Relaxed structures: P6/mmm HfB2(11-20) on Pm-3m KMgF3(100)

5 cells of HfB2(11-20) on 6 of KMgF3(100), with [1-10-2] along [012]; the film is strained by +1.7% and −2.3% in the plane and −0.1% along its normal. The learned potential PET-MAD placed the film on the substrate, for up to three pairs of terminations. DFT then relaxed up to 6 Å on each side of the interface, with the rest of the substrate held and the rest of the film rigid, and the same atoms of each slab alone.

The interface (80 B, 90 F, 40 Hf, 30 K and 30 Mg atoms), relaxed in r2SCAN+rVV10:
270
Lattice="3.95 7.9 0 -7.9 7.9 0 0 0 44.8" pbc="T T F"
F -1.979 5.925 6.71
F 1.971 5.925 6.71
F -5.929 9.875 6.71
F -1.979 9.875 6.71
F 1.971 9.875 6.71
F -1.979 13.825 6.71
K -0.001 3.949 6.785
K -3.951 7.899 6.785
K -0.001 7.899 6.785
K 3.949 7.899 6.785
K -3.951 11.849 6.785
K -0.001 11.849 6.785
F -0.002 1.975 8.705
F -1.976 3.95 8.706
F 1.974 3.95 8.706
F -3.952 5.925 8.705
Mg -1.978 5.925 8.69
F -0.002 5.925 8.705
Mg 1.972 5.925 8.69
F -5.926 7.9 8.706
F -1.976 7.9 8.706
F 1.974 7.9 8.706
Mg -5.928 9.875 8.69
F -3.952 9.875 8.705
Mg -1.978 9.875 8.69
F -0.002 9.875 8.705
Mg 1.972 9.875 8.69
F -1.976 11.85 8.706
F -3.952 13.825 8.705
Mg -1.978 13.825 8.69
K -0.003 3.946 10.694
F -1.977 5.925 10.682
F 1.973 5.925 10.682
K -3.953 7.896 10.694
K -0.003 7.896 10.694
K 3.947 7.896 10.694
F -5.927 9.875 10.682
F -1.977 9.875 10.682
F 1.973 9.875 10.682
K -3.953 11.846 10.694
K -0.003 11.846 10.694
F -1.977 13.825 10.682
Mg -1.975 1.975 12.668
F 0 1.975 12.668
F 1.975 3.95 12.668
F -1.975 3.95 12.668
Mg -5.925 5.925 12.668
F -3.95 5.925 12.668
Mg -1.975 5.925 12.668
F 0 5.925 12.668
Mg 1.975 5.925 12.668
F -5.925 7.9 12.668
F -1.975 7.9 12.668
F 1.975 7.9 12.668
Mg -5.925 9.875 12.668
F -3.95 9.875 12.668
Mg -1.975 9.875 12.668
F 0 9.875 12.668
F -1.975 11.85 12.668
F -3.95 13.825 12.668
K 0 0 14.643
F -1.975 1.975 14.643
K -3.95 3.95 14.643
K 0 3.95 14.643
F -5.925 5.925 14.643
F -1.975 5.925 14.643
F 1.975 5.925 14.643
K -3.95 7.9 14.643
K 0 7.9 14.643
F -5.925 9.875 14.643
F -1.975 9.875 14.643
K -3.95 11.85 14.643
Mg -1.975 1.975 16.618
F 0 1.975 16.618
F 1.975 3.95 16.618
F -1.975 3.95 16.618
Mg -5.925 5.925 16.618
F -3.95 5.925 16.618
Mg -1.975 5.925 16.618
F 0 5.925 16.618
Mg 1.975 5.925 16.618
F -5.925 7.9 16.618
F -1.975 7.9 16.618
F 1.975 7.9 16.618
Mg -5.925 9.875 16.618
F -3.95 9.875 16.618
Mg -1.975 9.875 16.618
F 0 9.875 16.618
F -1.975 11.85 16.618
F -3.95 13.825 16.618
K 0 0 18.593
F -1.975 1.975 18.593
K -3.95 3.95 18.593
K 0 3.95 18.593
F -5.925 5.925 18.593
F -1.975 5.925 18.593
F 1.975 5.925 18.593
K -3.95 7.9 18.593
K 0 7.9 18.593
F -5.925 9.875 18.593
F -1.975 9.875 18.593
K -3.95 11.85 18.593
F 1.97 3.958 20.548
Mg -5.916 5.919 20.547
F -1.984 7.891 20.542
F -3.936 13.835 20.539
Mg -1.988 1.992 20.598
F -0.026 1.972 20.598
F -1.967 3.958 20.551
F -3.936 5.909 20.561
Mg -1.953 5.916 20.591
F 0.028 5.937 20.594
Mg 1.996 5.925 20.594
F -5.911 7.907 20.556
Mg -5.946 9.893 20.593
F -3.966 9.88 20.58
Mg -2.003 9.86 20.576
F -0.025 9.866 20.561
F -1.989 11.83 20.572
F 1.976 7.911 20.651
K -0.055 11.819 22.44
F -5.905 5.908 22.498
K -7.758 7.878 22.509
K -3.94 7.881 22.465
K -0.079 7.926 22.469
K -3.963 11.855 22.532
F -2.155 2.196 22.605
K 0.025 3.973 22.639
F 2.138 5.794 22.603
F -1.877 5.952 22.587
F -2.044 9.742 22.608
F -6.011 9.95 22.574
F 1.986 7.962 23.982
F -3.696 5.594 24.274
F -5.644 7.816 24.329
F -1.96 11.835 24.294
F -0.05 1.872 24.375
Mg -5.553 5.831 24.441
F 0.011 6.153 24.375
F -4.235 10.117 24.416
Mg 1.977 6.214 24.54
Mg 1.952 9.723 24.537
Mg -2.366 9.991 24.596
Mg -1.87 5.911 24.73
Mg -6.066 9.688 24.706
F -2.778 7.893 24.92
F -0.408 9.566 24.877
F -3.524 14.006 24.907
F -1.729 3.779 24.953
F 1.91 4.328 24.979
Hf -3.75 7.954 26.941
Hf -0.537 9.57 27.022
Hf -3.112 14.238 27.003
Hf -1.401 3.259 27.073
Hf 1.732 4.694 27.072
B -4.618 5.561 27.137
B 2.463 7.133 27.138
B 1.782 8.746 27.132
B 0.952 2.362 27.223
B -3.819 4.047 27.245
B -0.627 5.614 27.236
B -6.162 8.764 27.219
B -2.957 10.331 27.157
B -1.36 7.096 27.275
B -3.755 11.827 27.273
Hf -0.243 0.82 28.676
B 0.553 3.197 28.718
B -0.228 4.771 28.718
Hf -2.627 5.581 28.689
B 2.911 6.35 28.681
B -4.992 6.374 28.672
Hf 0.572 7.164 28.682
B -5.762 7.928 28.683
B -1.814 7.966 28.686
B -2.582 9.52 28.681
B 1.361 9.539 28.683
Hf -4.957 10.297 28.7
B 0.574 11.109 28.703
Hf -1.811 11.902 28.687
B -4.198 12.684 28.705
B 0.945 2.406 30.282
Hf -1.421 3.204 30.298
B -3.787 3.998 30.283
Hf 1.744 4.78 30.301
B -4.586 5.579 30.267
B -0.626 5.576 30.281
B 2.533 7.149 30.268
B -1.42 7.154 30.276
Hf -3.79 7.942 30.276
B -6.158 8.729 30.272
B 1.742 8.738 30.267
Hf -0.622 9.527 30.291
B -2.99 10.309 30.269
B -3.791 11.89 30.286
Hf -3.005 14.261 30.287
B 0.556 3.199 31.845
B -0.234 4.786 31.844
B -4.974 6.363 31.837
B 2.924 6.364 31.838
B -5.764 7.941 31.839
B -1.815 7.944 31.84
B -2.605 9.523 31.836
B 1.348 9.523 31.838
B 0.557 11.107 31.844
B -4.184 12.68 31.845
Hf -0.235 0.83 31.854
Hf -2.606 5.575 31.858
Hf 0.558 7.156 31.853
Hf -4.973 10.311 31.857
Hf -1.814 11.894 31.857
B 0.951 2.413 33.41
Hf -1.419 3.203 33.41
B -3.79 3.994 33.409
Hf 1.741 4.783 33.41
B -4.579 5.573 33.41
B -0.63 5.574 33.409
B -1.419 7.153 33.41
B 2.53 7.154 33.409
Hf -3.789 7.943 33.41
B -6.16 8.734 33.409
B 1.741 8.733 33.41
Hf -0.629 9.523 33.41
B -3 10.314 33.409
B -3.789 11.893 33.41
Hf -2.999 14.263 33.41
Hf -0.235 0.834 34.984
B 0.556 3.202 34.961
B -0.235 4.784 34.961
Hf -2.605 5.574 34.984
B -4.974 6.362 34.961
B 2.925 6.364 34.961
Hf 0.555 7.154 34.984
B -5.765 7.944 34.961
B -1.814 7.942 34.961
B -2.605 9.524 34.961
B 1.346 9.522 34.961
Hf -4.975 10.314 34.984
B 0.555 11.104 34.961
Hf -1.815 11.894 34.984
B -4.184 12.682 34.961
B 0.952 2.411 36.532
B -3.79 3.994 36.532
B -4.578 5.571 36.532
B -0.63 5.574 36.532
B -1.418 7.151 36.532
B 2.53 7.154 36.532
B -6.16 8.734 36.532
B 1.742 8.731 36.532
B -3 10.314 36.532
B -3.788 11.891 36.532
Hf -1.418 3.203 36.552
Hf 1.742 4.783 36.552
Hf -3.788 7.943 36.552
Hf -0.628 9.523 36.552
Hf -2.998 14.263 36.552
B 0.544 3.227 38.049
B -0.222 4.757 38.045
B 2.938 6.337 38.045
B -4.986 6.387 38.049
B -5.752 7.917 38.045
B -1.826 7.967 38.049
B -2.591 9.497 38.045
B 1.334 9.547 38.049
B 0.568 11.077 38.045
B -4.196 12.707 38.049
Hf -0.235 0.834 38.134
Hf -2.605 5.574 38.134
Hf 0.555 7.154 38.134
Hf -4.975 10.314 38.134
Hf -1.815 11.894 38.134

The strained slab of P6/mmm HfB2(11-20) alone (80 B and 40 Hf atoms), relaxed in r2SCAN+rVV10:
120
Lattice="3.95 7.9 0 -7.9 7.9 0 0 0 25.6" pbc="T T F"
Hf -1.427 3.205 7.255
Hf 1.733 4.785 7.255
Hf -3.797 7.945 7.255
Hf -0.637 9.525 7.255
Hf -3.007 14.265 7.255
B 0.959 2.382 7.368
B -3.812 4.028 7.368
B -4.571 5.542 7.368
B -0.652 5.608 7.368
B -1.411 7.122 7.368
B 2.508 7.188 7.368
B 1.749 8.702 7.368
B -6.182 8.768 7.368
B -3.022 10.348 7.368
B -3.781 11.861 7.368
Hf -0.242 0.835 8.862
B 0.542 3.212 8.859
B -0.236 4.778 8.859
Hf -2.612 5.575 8.862
B -4.988 6.372 8.859
B 2.924 6.358 8.859
Hf 0.548 7.155 8.862
B -5.766 7.938 8.859
B -1.828 7.952 8.859
B -2.606 9.518 8.859
B 1.332 9.532 8.859
Hf -4.982 10.315 8.862
B 0.554 11.098 8.859
Hf -1.822 11.895 8.862
B -4.198 12.692 8.859
B 0.941 2.416 10.444
B -3.794 3.994 10.444
B -4.589 5.576 10.444
B -0.634 5.574 10.444
B -1.429 7.156 10.444
B 2.526 7.154 10.444
B -6.164 8.734 10.444
B 1.731 8.736 10.444
B -3.004 10.314 10.444
B -3.799 11.896 10.444
Hf -1.427 3.205 10.463
Hf 1.733 4.785 10.463
Hf -3.797 7.945 10.463
Hf -0.637 9.525 10.463
Hf -3.007 14.265 10.463
Hf -0.242 0.835 12.024
B 0.548 3.204 12.011
B -0.241 4.787 12.011
Hf -2.612 5.575 12.024
B -4.982 6.364 12.011
B 2.919 6.367 12.011
Hf 0.548 7.155 12.024
B -5.771 7.947 12.011
B -1.822 7.944 12.011
B -2.611 9.527 12.011
B 1.338 9.524 12.011
Hf -4.982 10.315 12.024
B 0.549 11.107 12.011
Hf -1.822 11.895 12.024
B -4.192 12.684 12.011
B 0.944 2.415 13.579
Hf -1.427 3.205 13.578
B -3.797 3.996 13.578
Hf 1.733 4.785 13.578
B -4.586 5.575 13.579
B -0.637 5.576 13.578
B -1.426 7.155 13.579
B 2.523 7.156 13.578
Hf -3.796 7.945 13.578
B -6.167 8.736 13.578
B 1.734 8.735 13.579
Hf -0.636 9.525 13.578
B -3.007 10.316 13.578
B -3.796 11.895 13.579
Hf -3.007 14.265 13.578
B 0.549 3.204 15.129
B -0.242 4.786 15.129
B -4.981 6.364 15.129
B 2.918 6.366 15.129
B -5.772 7.946 15.129
B -1.821 7.944 15.129
B -2.612 9.526 15.129
B 1.339 9.524 15.129
B 0.548 11.106 15.129
B -4.191 12.684 15.129
Hf -0.243 0.836 15.152
Hf -2.613 5.576 15.152
Hf 0.547 7.156 15.152
Hf -4.983 10.316 15.152
Hf -1.823 11.896 15.152
B 0.945 2.413 16.7
Hf -1.426 3.205 16.72
B -3.798 3.996 16.7
Hf 1.734 4.785 16.72
B -4.585 5.573 16.7
B -0.638 5.576 16.7
B -1.425 7.153 16.7
B 2.522 7.156 16.7
Hf -3.796 7.945 16.72
B -6.168 8.736 16.7
B 1.735 8.733 16.7
Hf -0.636 9.525 16.72
B -3.008 10.316 16.7
B -3.795 11.893 16.7
Hf -3.006 14.265 16.72
B 0.537 3.229 18.217
B -0.229 4.759 18.213
B 2.931 6.339 18.213
B -4.993 6.389 18.217
B -5.759 7.919 18.213
B -1.833 7.969 18.217
B -2.599 9.499 18.213
B 1.327 9.549 18.217
B 0.561 11.079 18.213
B -4.203 12.709 18.217
Hf -0.243 0.836 18.302
Hf -2.613 5.576 18.302
Hf 0.547 7.156 18.302
Hf -4.982 10.316 18.302
Hf -1.823 11.896 18.302

The interface (80 B, 90 F, 40 Hf, 30 K and 30 Mg atoms), relaxed in r2SCAN+rVV10:
270
Lattice="3.95 7.9 0 -7.9 7.9 0 0 0 46.08" pbc="T T F"
F -0.003 1.976 7.023
F -1.984 3.95 7.023
F 1.966 3.949 7.023
F -3.953 5.926 7.023
F -0.003 5.926 7.023
F -5.934 7.9 7.023
F -1.984 7.899 7.023
F 1.966 7.899 7.023
F -3.953 9.876 7.023
F -0.003 9.876 7.023
F -1.984 11.85 7.023
F -3.953 13.826 7.023
Mg -1.979 5.926 7.132
Mg 1.971 5.926 7.132
Mg -5.929 9.876 7.132
Mg -1.979 9.876 7.132
Mg 1.971 9.876 7.132
Mg -1.979 13.826 7.132
K -0.003 3.949 9.017
K -3.953 7.899 9.017
K -0.003 7.899 9.017
K 3.947 7.899 9.017
K -3.953 11.849 9.017
K -0.003 11.849 9.017
F -1.976 5.925 9.071
F 1.974 5.925 9.071
F -5.926 9.875 9.071
F -1.976 9.875 9.071
F 1.974 9.875 9.071
F -1.976 13.825 9.071
F -0.002 1.974 11.044
F -1.979 3.95 11.045
F 1.971 3.95 11.045
F -3.952 5.925 11.044
F -0.002 5.925 11.044
F -5.929 7.901 11.045
F -1.979 7.901 11.045
F 1.971 7.9 11.045
F -3.952 9.874 11.044
F -0.002 9.874 11.044
F -1.979 11.85 11.045
F -3.952 13.824 11.044
Mg -1.974 1.976 11.052
Mg -5.924 5.926 11.052
Mg -1.974 5.926 11.052
Mg 1.976 5.926 11.052
Mg -5.924 9.876 11.052
Mg -1.974 9.876 11.052
K 0 0 13.033
F -1.975 1.975 13.033
K -3.95 3.95 13.033
K 0 3.95 13.033
F -5.925 5.925 13.033
F -1.975 5.925 13.033
F 1.975 5.925 13.033
K -3.95 7.9 13.033
K 0 7.9 13.033
F -5.925 9.875 13.033
F -1.975 9.875 13.033
K -3.95 11.85 13.033
Mg -1.975 1.975 15.008
F 0 1.975 15.008
F 1.975 3.95 15.008
F -1.975 3.95 15.008
Mg -5.925 5.925 15.008
F -3.95 5.925 15.008
Mg -1.975 5.925 15.008
F 0 5.925 15.008
Mg 1.975 5.925 15.008
F -5.925 7.9 15.008
F -1.975 7.9 15.008
F 1.975 7.9 15.008
Mg -5.925 9.875 15.008
F -3.95 9.875 15.008
Mg -1.975 9.875 15.008
F 0 9.875 15.008
F -1.975 11.85 15.008
F -3.95 13.825 15.008
K 0 0 16.983
F -1.975 1.975 16.983
K -3.95 3.95 16.983
K 0 3.95 16.983
F -5.925 5.925 16.983
F -1.975 5.925 16.983
F 1.975 5.925 16.983
K -3.95 7.9 16.983
K 0 7.9 16.983
F -5.925 9.875 16.983
F -1.975 9.875 16.983
K -3.95 11.85 16.983
Mg -1.975 1.975 18.958
F 0 1.975 18.958
F 1.975 3.95 18.958
F -1.975 3.95 18.958
Mg -5.925 5.925 18.958
F -3.95 5.925 18.958
Mg -1.975 5.925 18.958
F 0 5.925 18.958
Mg 1.975 5.925 18.958
F -5.925 7.9 18.958
F -1.975 7.9 18.958
F 1.975 7.9 18.958
Mg -5.925 9.875 18.958
F -3.95 9.875 18.958
Mg -1.975 9.875 18.958
F 0 9.875 18.958
F -1.975 11.85 18.958
F -3.95 13.825 18.958
F -5.915 6.001 20.941
F -5.934 9.799 20.942
F -1.946 2.039 20.951
K 0.015 3.971 20.967
F -2.003 5.861 20.952
F 1.962 5.939 20.955
K -3.93 7.91 20.973
K 0 7.9 20.98
K 3.931 7.89 20.973
F -1.961 9.86 20.955
K -3.95 11.85 20.961
K -0.014 11.829 20.967
Mg -1.897 1.984 22.918
F 0.028 2.005 22.944
Mg -5.9 5.938 22.897
F -3.977 5.894 22.945
Mg -2.051 5.916 22.92
F -1.97 7.858 22.918
F 1.971 7.941 22.917
Mg -5.948 9.862 22.898
F -3.997 9.86 22.938
F -5.923 11.82 22.86
F -1.975 11.879 22.859
F -3.902 13.839 22.938
F -0.088 5.929 22.971
Mg 1.961 5.935 22.953
Mg -1.959 9.864 22.953
F 0.09 9.871 22.97
F -1.974 3.95 23.194
F -5.923 7.899 23.215
F 1.921 5.916 24.816
F -1.918 9.884 24.816
K -3.949 11.85 24.765
K 0.004 7.901 24.94
K 0.033 4.182 25.237
K -0.028 11.615 25.235
K -4.01 8.533 25.521
K -3.882 15.162 25.521
F -1.028 1.767 25.691
F -2.915 6.127 25.69
F -5.755 10.591 25.752
F -2.139 13.103 25.753
Hf -0.927 1.607 27.806
Hf -3.015 6.285 27.806
Hf -5.553 11.036 27.85
Hf -2.34 12.655 27.85
B 0.01 3.961 28.111
B -0.732 5.498 28.061
B 2.373 7.091 28.053
B -5.534 7.166 28.101
Hf 0.004 7.896 28.087
B -6.308 8.626 28.101
B -2.365 8.7 28.053
B -3.155 10.249 28.058
B 0.739 10.293 28.061
B -0.003 11.83 28.111
B -4.737 13.442 28.058
Hf -4.325 8.691 29.543
Hf -3.567 15.001 29.543
B 0.393 3.14 29.577
Hf -1.971 3.946 29.569
B -4.335 4.752 29.577
Hf 1.202 5.519 29.569
B -5.112 6.302 29.554
B -1.169 6.312 29.584
B -1.965 7.892 29.577
B 1.973 7.9 29.577
B -6.73 9.489 29.554
B 1.176 9.479 29.584
Hf -1.195 10.273 29.569
B -3.562 11.066 29.558
B -4.331 12.626 29.557
B -5.521 7.109 31.14
B -6.322 8.682 31.14
B -3.164 10.268 31.148
B -4.728 13.424 31.148
Hf -0.79 1.577 31.164
B 0.004 3.939 31.158
B -3.946 3.953 31.158
B -0.787 5.52 31.158
Hf -3.153 6.315 31.164
B 2.377 7.108 31.153
Hf 0.004 7.896 31.182
B -2.369 8.683 31.153
B 0.795 10.271 31.158
Hf -5.527 11.056 31.161
Hf -2.366 12.635 31.161
B 0.399 3.153 32.719
Hf -1.971 3.946 32.732
B -4.341 4.738 32.719
Hf 1.191 5.523 32.735
B -5.131 6.319 32.714
B -1.183 6.311 32.721
B -1.975 7.896 32.719
B 1.982 7.895 32.72
Hf -4.339 8.688 32.728
B -6.711 9.473 32.714
B 1.191 9.48 32.721
Hf -1.184 10.268 32.735
B -3.55 11.057 32.716
B -4.342 12.635 32.715
Hf -3.553 15.003 32.728
Hf -0.786 1.575 34.287
B -3.946 3.945 34.287
B 0.003 3.946 34.286
B -0.786 5.525 34.287
Hf -3.156 6.316 34.287
B -5.527 7.106 34.286
B 2.374 7.105 34.287
Hf 0.004 7.895 34.287
B -6.316 8.685 34.287
B -2.367 8.686 34.286
B -3.156 10.265 34.287
B 0.793 10.266 34.286
Hf -5.526 11.056 34.287
Hf -2.366 12.635 34.287
B -4.737 13.426 34.286
B 0.399 3.156 35.838
B -4.341 4.734 35.838
B -5.131 6.316 35.838
B -1.181 6.314 35.838
B -1.971 7.896 35.838
B 1.979 7.894 35.838
B -6.71 9.474 35.838
B 1.189 9.476 35.838
B -3.55 11.054 35.838
B -4.341 12.636 35.838
Hf -1.972 3.946 35.861
Hf 1.188 5.526 35.861
Hf -4.342 8.686 35.861
Hf -1.182 10.266 35.861
Hf -3.552 15.006 35.861
Hf -0.785 1.575 37.429
B 0.003 3.947 37.409
B -0.785 5.523 37.408
Hf -3.155 6.316 37.429
B -5.527 7.107 37.409
B 2.375 7.103 37.408
Hf 0.005 7.895 37.429
B -6.315 8.683 37.408
B -2.367 8.687 37.409
B -3.155 10.263 37.408
B 0.793 10.267 37.409
Hf -5.525 11.056 37.429
B 0.005 11.843 37.408
Hf -2.365 12.636 37.429
B -4.737 13.427 37.409
B 0.412 3.129 38.922
B -4.352 4.76 38.926
B -5.118 6.289 38.922
B -1.192 6.34 38.926
B -1.958 7.869 38.922
B 1.968 7.92 38.926
B 1.202 9.449 38.922
B -6.722 9.5 38.926
B -3.562 11.08 38.926
B -4.328 12.609 38.922
Hf -1.972 3.947 39.011
Hf 1.188 5.527 39.011
Hf -4.342 8.687 39.011
Hf -1.182 10.267 39.011
Hf -3.552 15.007 39.011
